Relaxed surfaces of IrNi16LiO18 (P-31m)

Miller indices refer to the conventional cell with roughly a = 5.1 Å, c = 14.5 Å. A slab's termination, or an adsorbate's site, needn't be the most stable one. Unless it was free, the lattice is the bulk crystal's, which may come from another functional.

A (11-24) slab with H2O added as an adsorbate (2 H, 4 Ir, 4 Li, 64 Ni and 73 O atoms), relaxed in r2SCAN+U with the first 36 atoms held:
147
Lattice="8.9111 0 0 0 17.8004 0 0 0 20.728" pbc="T T F"
Ni 2.962 0.063 5.932
Ni 5.944 0.063 5.932
Ni 8.908 0.063 5.937
O 4.453 1.457 5.939
O 4.454 7.38 5.901
Ir 8.907 14.813 5.856
O 1.487 16.315 5.939
O 7.418 16.316 5.938
O 1.478 1.453 5.954
O 7.427 1.453 5.954
Ni 2.974 3.026 5.974
Ni 5.932 3.025 5.974
Ni 8.908 3.085 5.964
O 1.536 4.38 5.968
O 4.453 4.434 5.978
O 7.37 4.38 5.967
Ni 2.959 5.973 6.005
Ni 5.947 5.973 6.005
Li 8.907 6.018 6.016
O 7.374 7.45 5.978
O 1.533 7.45 5.978
Ni 2.993 8.815 6.021
Ni 5.914 8.815 6.021
Ni 8.909 8.802 5.988
O 1.488 10.392 5.959
O 4.453 10.363 5.971
O 7.418 10.391 5.959
Ni 2.986 11.741 5.995
Ni 5.921 11.741 5.995
Ni 8.908 11.736 5.996
O 4.453 13.336 5.957
O 1.476 13.369 5.967
O 7.429 13.367 5.967
Ni 2.986 14.757 5.956
Ni 5.921 14.756 5.956
O 4.453 16.315 5.953
O 8.908 14.865 7.874
Ni 4.454 1.541 7.994
Ni 1.48 1.555 7.991
Ni 7.426 1.555 7.992
Ni 1.47 4.514 8.004
Ni 4.454 4.526 8.022
Ni 7.434 4.513 8.011
Ni 1.481 7.422 8.037
Li 4.454 7.421 8.04
Ni 7.423 7.421 8.038
O 8.908 8.901 7.998
O 2.963 11.892 8.026
O 5.943 11.891 8.026
O 8.909 11.893 8.028
Ni 1.485 13.27 8.036
Ni 4.453 13.271 8.034
Ni 7.421 13.27 8.037
O 2.969 14.867 8.021
O 5.938 14.867 8.021
Ni 1.484 16.32 7.993
Ir 4.454 16.314 8.021
Ni 7.422 16.32 7.993
O 2.97 17.773 8.014
O 5.937 17.774 8.016
O 8.909 17.793 8.03
O 2.97 2.935 8.051
O 5.938 2.937 8.054
O 8.907 2.941 8.051
O 2.943 5.89 8.052
O 5.964 5.889 8.058
O 8.906 5.921 8.095
O 2.941 8.925 8.052
O 5.965 8.925 8.052
Ni 1.473 10.316 8.056
Ni 4.453 10.3 8.058
Ni 7.433 10.315 8.057
O 4.452 1.468 10.045
Ni 2.985 0.018 10.141
Ni 5.923 0.02 10.143
Ir 8.909 0 10.132
O 1.479 1.445 10.144
Ni 2.986 3.022 10.109
Ni 5.925 3.028 10.117
Ni 8.906 3.045 10.132
O 4.453 4.428 10.146
Ni 2.975 5.993 10.108
Ni 5.929 5.988 10.121
Ni 8.904 6.003 10.118
O 1.507 7.384 10.12
O 7.392 7.38 10.125
Li 0.003 8.89 10.114
Ni 2.967 8.887 10.13
Ni 5.936 8.888 10.13
O 1.508 10.425 10.118
O 4.453 10.388 10.086
O 7.398 10.424 10.118
Ni 8.909 11.788 10.137
O 1.466 13.4 10.095
O 4.454 13.376 10.117
O 7.441 13.4 10.095
O 1.47 16.329 10.135
O 4.454 16.321 10.132
O 7.436 16.331 10.136
O 7.432 1.447 10.152
O 1.498 4.409 10.154
O 7.409 4.418 10.191
O 4.453 7.407 10.179
Ni 2.982 11.798 10.158
Ni 5.924 11.798 10.158
Ni 2.972 14.769 10.158
Ni 5.935 14.769 10.159
Ni 8.909 14.777 10.175
Ni 1.459 7.502 12.145
Ni 7.455 7.52 12.134
Li 4.453 10.295 12.145
O 2.992 0.019 12.214
O 5.913 0.022 12.214
Ni 1.466 1.545 12.199
Ni 7.45 1.554 12.206
O 3.009 2.899 12.206
O 5.893 2.888 12.198
O 0.02 2.952 12.21
Ni 1.456 4.57 12.166
Ni 4.433 4.574 12.165
O 2.95 5.907 12.219
O 0.01 5.971 12.215
Ni 4.448 7.516 12.182
O 2.917 8.866 12.195
O 5.991 8.87 12.196
Ni 1.493 10.347 12.16
Ni 7.415 10.352 12.16
O 2.912 11.943 12.193
O 5.995 11.944 12.193
O 8.909 11.892 12.183
Ni 4.453 13.235 12.194
Ni 1.478 13.296 12.179
Ni 7.43 13.297 12.179
O 2.97 14.869 12.204
O 5.938 14.871 12.204
O 8.91 14.868 12.209
Ni 4.454 16.25 12.215
Ni 1.494 16.258 12.221
Ni 7.414 16.259 12.221
O 8.908 17.796 12.205
Ni 7.449 4.543 12.252
O 5.901 5.938 12.264
O 8.909 8.943 12.275
Ir 4.454 1.498 12.369
H 6.56 5.476 14.087
O 7.257 4.839 14.345
H 8.034 5.386 14.512

A (11-24) slab (4 Ir, 4 Li, 64 Ni and 72 O atoms), relaxed in r2SCAN+U with the first 36 atoms held:
144
Lattice="8.9111 0 0 0 17.8004 0 0 0 20.728" pbc="T T F"
Ni 2.962 0.063 5.932
Ni 5.944 0.063 5.932
Ni 8.908 0.063 5.937
O 4.453 1.457 5.939
O 4.454 7.38 5.901
Ir 8.907 14.813 5.856
O 1.487 16.315 5.939
O 7.418 16.316 5.938
O 1.478 1.453 5.954
O 7.427 1.453 5.954
Ni 2.974 3.026 5.974
Ni 5.932 3.025 5.974
Ni 8.908 3.085 5.964
O 1.536 4.38 5.968
O 4.453 4.434 5.978
O 7.37 4.38 5.967
Ni 2.959 5.973 6.005
Ni 5.947 5.973 6.005
Li 8.907 6.018 6.016
O 7.374 7.45 5.978
O 1.533 7.45 5.978
Ni 2.993 8.815 6.021
Ni 5.914 8.815 6.021
Ni 8.909 8.802 5.988
O 1.488 10.392 5.959
O 4.453 10.363 5.971
O 7.418 10.391 5.959
Ni 2.986 11.741 5.995
Ni 5.921 11.741 5.995
Ni 8.908 11.736 5.996
O 4.453 13.336 5.957
O 1.476 13.369 5.967
O 7.429 13.367 5.967
Ni 2.986 14.757 5.956
Ni 5.921 14.756 5.956
O 4.453 16.315 5.953
O 8.908 14.866 7.874
Ni 4.453 1.541 7.994
Ni 1.48 1.554 7.991
Ni 7.425 1.554 7.991
O 8.908 2.939 8.049
Ni 1.472 4.514 8.004
Ni 4.453 4.526 8.022
Ni 7.434 4.514 8.004
Ni 1.483 7.423 8.038
Li 4.453 7.423 8.038
Ni 7.424 7.423 8.037
O 8.909 8.901 7.997
O 2.964 11.892 8.026
O 5.942 11.892 8.026
O 8.909 11.893 8.029
Ni 1.485 13.27 8.037
Ni 4.453 13.271 8.034
Ni 7.421 13.269 8.037
O 2.969 14.868 8.022
O 5.937 14.868 8.022
Ni 1.484 16.32 7.993
Ir 4.453 16.315 8.021
Ni 7.422 16.32 7.993
O 2.969 17.774 8.016
O 5.937 17.774 8.016
O 8.908 17.793 8.031
O 2.969 2.935 8.053
O 5.937 2.935 8.053
O 2.943 5.89 8.053
O 5.963 5.89 8.053
O 8.909 5.921 8.09
O 2.942 8.925 8.053
O 5.965 8.925 8.053
Ni 1.473 10.315 8.058
Ni 4.453 10.3 8.059
Ni 7.433 10.315 8.058
O 4.453 1.469 10.047
Ni 2.984 0.021 10.143
Ni 5.922 0.021 10.143
Ir 8.909 0.003 10.133
Ni 2.986 3.024 10.113
Ni 5.92 3.024 10.114
Ni 8.909 3.043 10.128
O 4.453 4.424 10.146
Ni 2.978 5.992 10.111
Ni 5.929 5.992 10.111
Ni 8.909 6.007 10.111
O 1.509 7.383 10.123
O 7.397 7.383 10.123
Ni 2.968 8.886 10.131
Ni 5.938 8.886 10.132
Li 8.909 8.885 10.122
O 1.508 10.425 10.119
O 4.453 10.387 10.087
O 7.398 10.425 10.119
Ni 8.909 11.787 10.138
O 1.465 13.401 10.095
O 4.453 13.377 10.118
O 7.441 13.401 10.095
O 1.471 16.334 10.137
O 4.453 16.323 10.131
O 7.435 16.334 10.137
O 1.475 1.449 10.151
O 7.43 1.449 10.151
O 1.497 4.408 10.159
O 7.409 4.408 10.159
O 4.453 7.408 10.18
Ni 2.982 11.798 10.159
Ni 5.924 11.798 10.159
Ni 2.972 14.769 10.159
Ni 5.934 14.769 10.159
Ni 8.909 14.778 10.175
Ni 1.457 7.5 12.149
Ni 7.449 7.5 12.15
Li 4.453 10.288 12.146
O 2.995 0.028 12.214
O 5.911 0.028 12.214
O 8.908 0.002 12.207
Ni 1.46 1.555 12.204
Ni 7.446 1.555 12.204
O 3.005 2.9 12.213
O 5.901 2.9 12.213
O 8.909 2.971 12.219
Ni 1.459 4.575 12.176
Ni 4.453 4.583 12.171
Ni 7.446 4.575 12.176
O 2.961 5.911 12.218
O 5.945 5.911 12.218
O 8.908 5.95 12.203
Ni 4.453 7.512 12.185
O 2.917 8.862 12.194
O 5.989 8.862 12.194
Ni 1.491 10.343 12.162
Ni 7.415 10.343 12.162
O 2.911 11.944 12.194
O 5.995 11.944 12.193
O 8.909 11.892 12.183
Ni 4.453 13.236 12.195
Ni 1.477 13.295 12.179
Ni 7.429 13.295 12.179
O 2.969 14.873 12.204
O 5.937 14.873 12.204
O 8.909 14.871 12.209
Ni 1.494 16.26 12.222
Ni 4.453 16.253 12.214
Ni 7.413 16.259 12.222
O 8.909 8.937 12.27
Ir 4.453 1.505 12.374
